Relaxed surfaces of ZrRhCu2 (Pmmn)

Miller indices refer to the conventional cell with roughly a = 5.3 Å, b = 4.5 Å, c = 4.9 Å. A slab's termination, or an adsorbate's site, needn't be the most stable one. Unless it was free, the lattice is the bulk crystal's, which may come from another functional.

A (201) slab (16 Cu, 8 Rh and 8 Zr atoms), relaxed in r2SCAN:
32
Lattice="4.5427 0 0 0 11.1612 0 0 0 22.6907" pbc="T T F"
Rh 2.271 1.52 7.502
Zr 2.271 7.14 7.684
Cu 2.271 10 7.663
Cu 2.271 4.261 7.753
Cu 0 11.127 8.091
Cu 0 5.516 8.21
Rh 0 8.592 8.203
Zr 0 2.723 8.319
Zr 2.271 0.486 9.797
Rh 2.271 5.828 9.791
Cu 2.271 8.756 9.855
Cu 2.271 3.205 9.998
Zr 0 7.214 10.385
Cu 0 10.042 10.455
Cu 0 4.421 10.589
Rh 0 1.791 10.68
Rh 2.271 10.17 12.01
Cu 2.271 7.541 12.102
Cu 2.271 1.919 12.235
Zr 2.271 4.748 12.306
Cu 0 8.756 12.693
Cu 0 3.205 12.836
Zr 0 0.314 12.894
Rh 0 6.134 12.9
Zr 2.271 9.238 14.371
Rh 2.271 3.37 14.487
Cu 2.271 6.446 14.481
Cu 2.271 0.835 14.6
Cu 0 7.701 14.938
Cu 0 1.962 15.027
Zr 0 4.822 15.007
Rh 0 10.441 15.189

A (201) slab with H added as an adsorbate (32 Cu, 1 H, 16 Rh and 16 Zr atoms), relaxed in r2SCAN with the first 32 atoms held:
65
Lattice="9.0854 0 0 0 11.1612 0 0 0 22.6907" pbc="T T F"
Rh 2.271 1.52 6.252
Rh 6.814 1.52 6.252
Zr 2.271 7.14 6.434
Zr 6.814 7.14 6.434
Cu 2.271 10 6.413
Cu 6.814 10 6.413
Cu 2.271 4.261 6.503
Cu 6.814 4.261 6.503
Cu 0 11.127 6.841
Cu 4.543 11.127 6.841
Cu 0 5.516 6.96
Cu 4.543 5.516 6.96
Rh 0 8.592 6.953
Rh 4.543 8.592 6.953
Zr 0 2.723 7.069
Zr 4.543 2.723 7.069
Zr 2.271 0.486 8.547
Zr 6.814 0.486 8.547
Rh 2.271 5.828 8.541
Rh 6.814 5.828 8.541
Cu 2.271 8.756 8.605
Cu 6.814 8.756 8.605
Cu 2.271 3.205 8.748
Cu 6.814 3.205 8.748
Zr 0 7.214 9.135
Zr 4.543 7.214 9.135
Cu 0 10.042 9.205
Cu 4.543 10.042 9.205
Cu 0 4.421 9.339
Cu 4.543 4.421 9.339
Rh 0 1.791 9.43
Rh 4.543 1.791 9.43
Rh 2.268 10.171 10.764
Rh 6.822 10.17 10.772
Cu 2.278 7.541 10.853
Cu 6.812 7.54 10.858
Cu 2.274 1.926 10.987
Cu 6.813 1.922 10.985
Zr 2.276 4.75 11.055
Zr 6.816 4.744 11.052
Cu 0.007 8.756 11.424
Cu 4.542 8.755 11.444
Zr 0 0.321 11.624
Zr 4.541 0.315 11.635
Cu 0.003 3.21 11.584
Cu 4.547 3.207 11.587
Rh 0.003 6.145 11.645
Rh 4.542 6.134 11.648
Zr 6.811 9.238 13.14
Zr 2.278 9.256 13.133
Rh 2.281 3.378 13.237
Rh 6.814 3.367 13.233
Cu 6.806 6.433 13.225
Cu 2.266 6.454 13.229
Cu 2.254 0.84 13.349
Cu 6.812 0.83 13.323
Cu 4.542 7.699 13.684
Cu 9.07 7.654 13.687
Cu 9.082 1.944 13.761
Cu 4.537 1.951 13.771
Zr 4.531 4.818 13.76
Zr 9.08 4.805 13.75
Rh 4.554 10.427 13.93
Rh 0.061 10.469 13.992
H 8.511 8.944 14.602

A (201) slab with H added as an adsorbate (32 Cu, 1 H, 16 Rh and 16 Zr atoms), relaxed in r2SCAN with the first 32 atoms held:
65
Lattice="9.0854 0 0 0 11.1612 0 0 0 22.6907" pbc="T T F"
Rh 2.271 1.52 6.252
Rh 6.814 1.52 6.252
Zr 2.271 7.14 6.434
Zr 6.814 7.14 6.434
Cu 2.271 10 6.413
Cu 6.814 10 6.413
Cu 2.271 4.261 6.503
Cu 6.814 4.261 6.503
Cu 0 11.127 6.841
Cu 4.543 11.127 6.841
Cu 0 5.516 6.96
Cu 4.543 5.516 6.96
Rh 0 8.592 6.953
Rh 4.543 8.592 6.953
Zr 0 2.723 7.069
Zr 4.543 2.723 7.069
Zr 2.271 0.486 8.547
Zr 6.814 0.486 8.547
Rh 2.271 5.828 8.541
Rh 6.814 5.828 8.541
Cu 2.271 8.756 8.605
Cu 6.814 8.756 8.605
Cu 2.271 3.205 8.748
Cu 6.814 3.205 8.748
Zr 0 7.214 9.135
Zr 4.543 7.214 9.135
Cu 0 10.042 9.205
Cu 4.543 10.042 9.205
Cu 0 4.421 9.339
Cu 4.543 4.421 9.339
Rh 0 1.791 9.43
Rh 4.543 1.791 9.43
Cu 6.814 7.547 10.846
Rh 2.271 10.163 10.756
Rh 6.814 10.182 10.758
Cu 2.271 7.529 10.867
Cu 2.271 1.928 11.002
Cu 6.814 1.921 10.985
Zr 2.271 4.734 11.061
Zr 6.814 4.752 11.052
Cu 4.544 8.76 11.439
Cu 9.083 8.76 11.438
Zr 0.008 0.322 11.644
Zr 4.534 0.322 11.644
Cu 4.544 3.207 11.591
Cu 9.083 3.207 11.591
Rh 0.006 6.137 11.647
Rh 4.536 6.136 11.647
Zr 2.271 9.248 13.124
Zr 6.813 9.255 13.115
Rh 6.813 3.372 13.243
Cu 6.814 6.477 13.206
Cu 6.813 0.841 13.335
Cu 2.271 0.866 13.327
Rh 2.271 3.413 13.285
Cu 2.271 6.458 13.266
Cu 4.543 7.713 13.686
Cu 9.084 7.714 13.686
Cu 4.551 1.955 13.777
Cu 9.076 1.955 13.777
Zr 4.606 4.844 13.757
Zr 9.022 4.844 13.757
Rh 0.001 10.444 13.94
Rh 4.54 10.444 13.94
H 2.271 4.776 14.327

A (201) slab (32 Cu, 16 Rh and 16 Zr atoms), relaxed in HSE06+D4 with the first 32 atoms held:
64
Lattice="9.0854 0 0 0 11.1612 0 0 0 22.6907" pbc="T T F"
Rh 2.271 1.52 6.252
Rh 6.814 1.52 6.252
Zr 2.271 7.14 6.434
Zr 6.814 7.14 6.434
Cu 2.271 10 6.413
Cu 6.814 10 6.413
Cu 2.271 4.261 6.503
Cu 6.814 4.261 6.503
Cu 0 11.127 6.841
Cu 4.543 11.127 6.841
Cu 0 5.516 6.96
Cu 4.543 5.516 6.96
Rh 0 8.592 6.953
Rh 4.543 8.592 6.953
Zr 0 2.723 7.069
Zr 4.543 2.723 7.069
Zr 2.271 0.486 8.547
Zr 6.814 0.486 8.547
Rh 2.271 5.828 8.541
Rh 6.814 5.828 8.541
Cu 2.271 8.756 8.605
Cu 6.814 8.756 8.605
Cu 2.271 3.205 8.748
Cu 6.814 3.205 8.748
Zr 0 7.214 9.135
Zr 4.543 7.214 9.135
Cu 0 10.042 9.205
Cu 4.543 10.042 9.205
Cu 0 4.421 9.339
Cu 4.543 4.421 9.339
Rh 0 1.791 9.43
Rh 4.543 1.791 9.43
Rh 2.271 10.219 10.729
Rh 6.814 10.219 10.729
Cu 2.271 7.564 10.821
Cu 6.814 7.564 10.821
Cu 2.271 1.944 10.967
Cu 6.814 1.944 10.967
Zr 2.271 4.787 11.023
Zr 6.814 4.787 11.023
Cu 0 8.781 11.41
Cu 4.543 8.781 11.41
Zr 0 0.335 11.602
Zr 4.543 0.335 11.602
Cu 0 3.232 11.556
Cu 4.543 3.232 11.556
Rh 0 6.153 11.608
Rh 4.543 6.153 11.608
Zr 2.271 9.314 13.035
Zr 6.814 9.314 13.035
Rh 2.271 3.456 13.191
Rh 6.814 3.456 13.191
Cu 2.271 6.487 13.184
Cu 6.814 6.487 13.184
Cu 2.271 0.893 13.308
Cu 6.814 0.893 13.308
Zr 0 4.872 13.683
Zr 4.543 4.872 13.683
Cu 0 7.752 13.655
Cu 4.543 7.752 13.655
Cu 0 2.005 13.753
Cu 4.543 2.005 13.753
Rh 0 10.467 13.874
Rh 4.543 10.467 13.874

A (201) slab with H added as an adsorbate (32 Cu, 1 H, 16 Rh and 16 Zr atoms), relaxed in HSE06+D4 with the first 32 atoms held:
65
Lattice="9.0854 0 0 0 11.1612 0 0 0 22.6907" pbc="T T F"
Rh 2.271 1.52 6.252
Rh 6.814 1.52 6.252
Zr 2.271 7.14 6.434
Zr 6.814 7.14 6.434
Cu 2.271 10 6.413
Cu 6.814 10 6.413
Cu 2.271 4.261 6.503
Cu 6.814 4.261 6.503
Cu 0 11.127 6.841
Cu 4.543 11.127 6.841
Cu 0 5.516 6.96
Cu 4.543 5.516 6.96
Rh 0 8.592 6.953
Rh 4.543 8.592 6.953
Zr 0 2.723 7.069
Zr 4.543 2.723 7.069
Zr 2.271 0.486 8.547
Zr 6.814 0.486 8.547
Rh 2.271 5.828 8.541
Rh 6.814 5.828 8.541
Cu 2.271 8.756 8.605
Cu 6.814 8.756 8.605
Cu 2.271 3.205 8.748
Cu 6.814 3.205 8.748
Zr 0 7.214 9.135
Zr 4.543 7.214 9.135
Cu 0 10.042 9.205
Cu 4.543 10.042 9.205
Cu 0 4.421 9.339
Cu 4.543 4.421 9.339
Rh 0 1.791 9.43
Rh 4.543 1.791 9.43
Rh 2.271 10.217 10.726
Rh 6.814 10.226 10.725
Cu 2.271 7.553 10.828
Cu 6.814 7.565 10.813
Cu 6.814 1.948 10.962
Cu 2.271 1.953 10.978
Zr 2.271 4.77 11.033
Zr 6.814 4.786 11.022
Cu 4.544 8.787 11.405
Cu 9.083 8.787 11.405
Zr 0.005 0.35 11.594
Zr 4.537 0.35 11.594
Cu 0 3.234 11.555
Cu 4.543 3.234 11.555
Rh 0.007 6.154 11.603
Rh 4.535 6.154 11.603
Zr 2.271 9.312 13.035
Zr 6.813 9.315 13.028
Rh 2.271 3.489 13.231
Rh 6.813 3.459 13.196
Cu 2.271 6.503 13.214
Cu 6.814 6.508 13.169
Cu 2.271 0.913 13.274
Cu 6.813 0.896 13.282
Cu 4.547 2 13.749
Cu 9.08 2 13.749
Zr 4.602 4.894 13.68
Zr 9.026 4.894 13.68
Cu 4.544 7.76 13.655
Cu 9.083 7.76 13.655
Rh 4.544 10.466 13.858
Rh 9.083 10.466 13.858
H 2.271 4.824 14.278
